Relaxed structures from a DFT study of the ligand transfer F* + AlH(CH3)2 → H* + AlF(CH3)2, which hands H to a top Zn atom (originally bonded to 4 F and 1 O) on fluorinated wurtzite ZnO(10-10), with 11.9 F per nm²

They can include metastable forms and reference structures, such as a clean host or a free molecule. Learned potentials proposed many of the starting structures, and made any amorphous part.

A slab (AlC2F32H7O48Zn64), relaxed in r2SCAN+rVV10 with the first 72 atoms held:
154
Lattice="12.232 0 0 -5.4269 10.9622 0 0 0 30" pbc="T T F"
F 7.604 2.604 6
F 3.189 5.344 6
F -1.225 8.085 6
F 6.592 10.825 6
F 5.708 0.108 6.566
F 1.293 2.848 6.566
F 9.11 5.589 6.566
F 4.696 8.329 6.566
Zn 0.763 1.065 7.164
Zn 8.58 3.806 7.164
Zn 4.166 6.546 7.164
Zn -0.249 9.287 7.164
Zn 6.806 1.475 7.353
Zn 2.391 4.216 7.353
Zn -2.023 6.957 7.353
Zn 5.794 9.697 7.353
O 2.419 0.333 7.753
O 10.237 3.073 7.753
O 5.822 5.814 7.753
O 1.407 8.554 7.753
F 8.484 0.379 7.923
F 4.069 3.119 7.923
F -0.345 5.86 7.923
F 7.472 8.6 7.923
O 11.643 0.29 8.563
Zn 10.093 1.431 8.645
O 7.228 3.031 8.563
Zn 5.678 4.171 8.645
O 2.813 5.771 8.563
Zn 1.264 6.912 8.645
O -1.601 8.512 8.563
Zn -3.151 9.652 8.645
Zn 3.641 1.34 8.679
Zn -0.774 4.081 8.679
Zn 7.043 6.822 8.679
Zn 2.629 9.562 8.679
F 5.519 0.695 8.988
F 1.105 3.436 8.988
F 8.922 6.176 8.988
F 4.507 8.917 8.988
Zn 12.2 0.006 10.413
Zn 7.785 2.747 10.413
Zn 3.371 5.487 10.413
Zn -1.044 8.228 10.413
O 9.46 1.704 10.505
O 5.045 4.444 10.505
O 0.63 7.185 10.505
O -3.784 9.925 10.505
O 3.331 1.725 10.573
O -1.083 4.466 10.573
O 6.734 7.206 10.573
O 2.319 9.947 10.573
Zn 6.114 0.017 10.766
Zn 1.699 2.757 10.766
Zn -2.716 5.498 10.766
Zn 5.102 8.238 10.766
Zn 9.171 0.023 11.44
Zn 10.832 2.724 11.447
Zn 4.756 2.763 11.44
Zn 0.342 5.504 11.44
Zn 6.417 5.465 11.447
Zn -4.073 8.244 11.44
Zn 2.002 8.205 11.447
Zn -2.412 10.946 11.447
O 0.27 1.677 11.48
O 6.446 1.766 11.519
O 8.087 4.417 11.48
O 2.031 4.507 11.519
O -2.384 7.247 11.519
O 3.673 7.158 11.48
O -0.742 9.898 11.48
O 5.433 9.988 11.519
O 2.478 0.299 13.341
O 8.651 0.365 13.31
O 10.297 3.02 13.347
O 4.243 3.131 13.307
Zn 8.614 4.06 13.347
O -0.17 5.848 13.332
O 5.906 5.778 13.345
Zn 4.223 6.803 13.332
O 1.458 8.506 13.335
O 7.671 8.606 13.313
Zn -0.214 9.555 13.347
Zn 0.8 1.349 13.353
Zn 6.98 1.395 13.371
Zn 2.565 4.153 13.379
Zn -1.83 6.9 13.369
Zn 6.005 9.644 13.367
Zn 2.909 9.569 14.034
Zn 3.908 1.385 14.06
Zn -0.539 4.12 14.119
Zn 7.361 6.839 14.05
O 5.545 0.339 14.223
O 1.124 3.101 14.224
O 8.997 5.805 14.2
O 4.563 8.564 14.172
O 11.68 0.349 14.34
O 7.256 3.059 14.308
O 2.849 5.835 14.307
O -1.553 8.556 14.346
Zn 9.982 1.353 14.411
Zn 5.596 4.105 14.416
Zn 1.167 6.844 14.418
Zn -3.233 9.594 14.427
F 3.275 2.007 15.841
F 6.779 7.55 15.82
F 2.265 10.103 15.847
F -1.146 4.585 15.974
Zn 1.423 2.777 16.126
Zn 9.29 5.427 16.114
Zn 3.512 5.605 16.148
Zn 4.911 8.202 16.053
Zn 0.418 10.927 16.113
Zn 0.113 0.09 16.188
O 9.334 1.59 16.248
Zn 7.856 2.819 16.19
O 4.985 4.39 16.239
Zn -0.919 8.268 16.2
O 0.651 7.139 16.29
O -3.784 9.902 16.276
F -2.566 7.235 16.826
F 5.29 9.975 16.825
F 6.246 1.743 16.877
F 2.006 4.492 16.89
O 7.871 4.55 16.87
O 3.672 7.257 17.021
O 0.198 1.763 17.056
O -0.765 9.912 17.084
Zn 8.992 0.032 17.433
Zn 4.569 2.86 17.454
Zn 8.016 8.329 17.475
Zn 10.717 2.255 17.609
Zn 6.296 5.241 17.632
Zn 0.442 5.74 17.625
Zn 2.053 8.071 17.594
Zn -2.418 10.656 17.665
F 3.513 1.478 18.273
F 6.87 7 18.266
F 2.398 9.81 18.331
H -0.041 4.534 18.494
F 9.937 3.756 18.566
F 9.969 0.927 18.817
F 5.363 4.011 18.804
F -3.389 9.44 18.824
F 1.209 6.982 18.919
H -1.975 7.031 19.153
Al -1.294 4.599 19.758
C -1.932 6.409 20.051
H -2.943 6.402 20.471
H -0.286 2.379 20.554
H -1.292 6.941 20.759
C -0.588 3.317 21.028
H 0.283 3.71 21.558
H -1.338 3.062 21.782

A slab (F31HO48Zn64), relaxed in r2SCAN+rVV10 with the first 72 atoms held:
144
Lattice="12.232 0 0 -5.4269 10.9622 0 0 0 30" pbc="T T F"
F 7.604 2.604 6
F 3.189 5.344 6
F -1.225 8.085 6
F 6.592 10.825 6
F 5.708 0.108 6.566
F 1.293 2.848 6.566
F 9.11 5.589 6.566
F 4.696 8.329 6.566
Zn 0.763 1.065 7.164
Zn 8.58 3.806 7.164
Zn 4.166 6.546 7.164
Zn -0.249 9.287 7.164
Zn 6.806 1.475 7.353
Zn 2.391 4.216 7.353
Zn -2.023 6.957 7.353
Zn 5.794 9.697 7.353
O 2.419 0.333 7.753
O 10.237 3.073 7.753
O 5.822 5.814 7.753
O 1.407 8.554 7.753
F 8.484 0.379 7.923
F 4.069 3.119 7.923
F -0.345 5.86 7.923
F 7.472 8.6 7.923
O 11.643 0.29 8.563
Zn 10.093 1.431 8.645
O 7.228 3.031 8.563
Zn 5.678 4.171 8.645
O 2.813 5.771 8.563
Zn 1.264 6.912 8.645
O -1.601 8.512 8.563
Zn -3.151 9.652 8.645
Zn 3.641 1.34 8.679
Zn -0.774 4.081 8.679
Zn 7.043 6.822 8.679
Zn 2.629 9.562 8.679
F 5.519 0.695 8.988
F 1.105 3.436 8.988
F 8.922 6.176 8.988
F 4.507 8.917 8.988
Zn 12.2 0.006 10.413
Zn 7.785 2.747 10.413
Zn 3.371 5.487 10.413
Zn -1.044 8.228 10.413
O 9.46 1.704 10.505
O 5.045 4.444 10.505
O 0.63 7.185 10.505
O -3.784 9.925 10.505
O 3.331 1.725 10.573
O -1.083 4.466 10.573
O 6.734 7.206 10.573
O 2.319 9.947 10.573
Zn 6.114 0.017 10.766
Zn 1.699 2.757 10.766
Zn -2.716 5.498 10.766
Zn 5.102 8.238 10.766
Zn 9.171 0.023 11.44
Zn 10.832 2.724 11.447
Zn 4.756 2.763 11.44
Zn 0.342 5.504 11.44
Zn 6.417 5.465 11.447
Zn -4.073 8.244 11.44
Zn 2.002 8.205 11.447
Zn -2.412 10.946 11.447
O 0.27 1.677 11.48
O 6.446 1.766 11.519
O 8.087 4.417 11.48
O 2.031 4.507 11.519
O -2.384 7.247 11.519
O 3.673 7.158 11.48
O -0.742 9.898 11.48
O 5.433 9.988 11.519
O 2.491 0.302 13.344
O 8.646 0.366 13.309
Zn 0.808 1.339 13.349
O 10.279 3.01 13.31
O 4.258 3.139 13.306
Zn 8.618 4.065 13.345
O -0.183 5.838 13.337
O 5.884 5.789 13.34
O 1.455 8.48 13.342
O 7.669 8.63 13.307
Zn -0.211 9.541 13.348
Zn 6.988 1.415 13.377
Zn 2.582 4.165 13.372
Zn 4.199 6.825 13.351
Zn -1.842 6.896 13.376
Zn 5.99 9.651 13.372
Zn 3.928 1.384 14.041
Zn 7.31 6.882 14.038
Zn -0.523 4.082 14.061
Zn 2.884 9.577 14.052
O 5.556 0.336 14.211
O 1.149 3.097 14.205
O 8.941 5.831 14.202
O 4.553 8.582 14.199
O 11.691 0.346 14.343
O 7.259 3.083 14.336
O 2.86 5.822 14.345
Zn 9.993 1.352 14.396
Zn 5.585 4.123 14.421
Zn 1.164 6.822 14.448
O -1.56 8.552 14.352
Zn -3.234 9.601 14.433
F 3.358 2.072 15.825
F -1.38 4.329 15.837
F 6.747 7.583 15.823
F 2.236 10.081 15.847
Zn 1.5 2.772 16.102
Zn 9.184 5.45 16.087
Zn 4.873 8.275 16.1
Zn 0.432 10.908 16.102
Zn 0.114 0.136 16.205
O 9.427 1.645 16.227
Zn 7.885 2.795 16.189
Zn 3.528 5.594 16.2
Zn -0.916 8.236 16.203
O 5.054 4.419 16.274
O 0.598 7.052 16.309
O -3.786 9.92 16.279
F 6.272 1.728 16.871
F 1.983 4.496 16.943
F -2.573 7.21 16.852
F 5.335 10.014 16.937
O 0.227 1.817 17.023
O 3.646 7.27 17.023
O 8.059 4.42 17.118
O -0.743 9.885 17.084
Zn 10.842 2.711 17.471
Zn 4.613 2.845 17.461
Zn 8.009 8.337 17.456
Zn 9.151 0.229 17.562
Zn 2.021 8.042 17.62
Zn 6.397 5.161 17.685
Zn 0.296 5.589 17.653
Zn -2.4 10.627 17.663
H -0.673 4.383 18.143
F 3.534 1.455 18.246
F 6.926 6.954 18.246
F 2.65 9.806 18.295
F 9.932 1.553 18.759
F 5.392 3.966 18.833
F -3.379 9.417 18.822
F 1.157 6.831 18.858
